Relaxed structures: Lu2Sc2Si3

Hydrostatic pressure was applied to Lu2Sc2Si3. The atoms and the lattice relaxed at each pressure.

Lu2Sc2Si3 (P-6m2), at 2 GPa, relaxed in PBEsol (VASP):
{"group": "P-6m2", "cell": {"a": 4.44, "c": 9.751}, "sites": [["Lu", "2i", "2/3", "1/3", 0.2261], ["Sc", "1a", 0, 0, 0], ["Sc", "1d", "1/3", "2/3", 0.5], ["Si", "1f", "2/3", "1/3", 0.5], ["Si", "2h", "1/3", "2/3", 0.1243]]}

Lu2Sc2Si3 (P-6m2), at 4 GPa, relaxed in PBEsol (VASP):
{"group": "P-6m2", "cell": {"a": 4.41, "c": 9.638}, "sites": [["Lu", "2i", "2/3", "1/3", 0.2256], ["Sc", "1a", 0, 0, 0], ["Sc", "1d", "1/3", "2/3", 0.5], ["Si", "1f", "2/3", "1/3", 0.5], ["Si", "2h", "1/3", "2/3", 0.125]]}

Lu2Sc2Si3 (P-6m2), at 6 GPa, relaxed in PBEsol (VASP):
{"group": "P-6m2", "cell": {"a": 4.384, "c": 9.531}, "sites": [["Lu", "2i", "2/3", "1/3", 0.2251], ["Sc", "1a", 0, 0, 0], ["Sc", "1d", "1/3", "2/3", 0.5], ["Si", "1f", "2/3", "1/3", 0.5], ["Si", "2h", "1/3", "2/3", 0.1257]]}

Lu2Sc2Si3 (P-6m2), at 8 GPa, relaxed in PBEsol (VASP):
{"group": "P-6m2", "cell": {"a": 4.36, "c": 9.43}, "sites": [["Lu", "2i", "2/3", "1/3", 0.2245], ["Sc", "1a", 0, 0, 0], ["Sc", "1d", "1/3", "2/3", 0.5], ["Si", "1f", "2/3", "1/3", 0.5], ["Si", "2h", "1/3", "2/3", 0.1264]]}
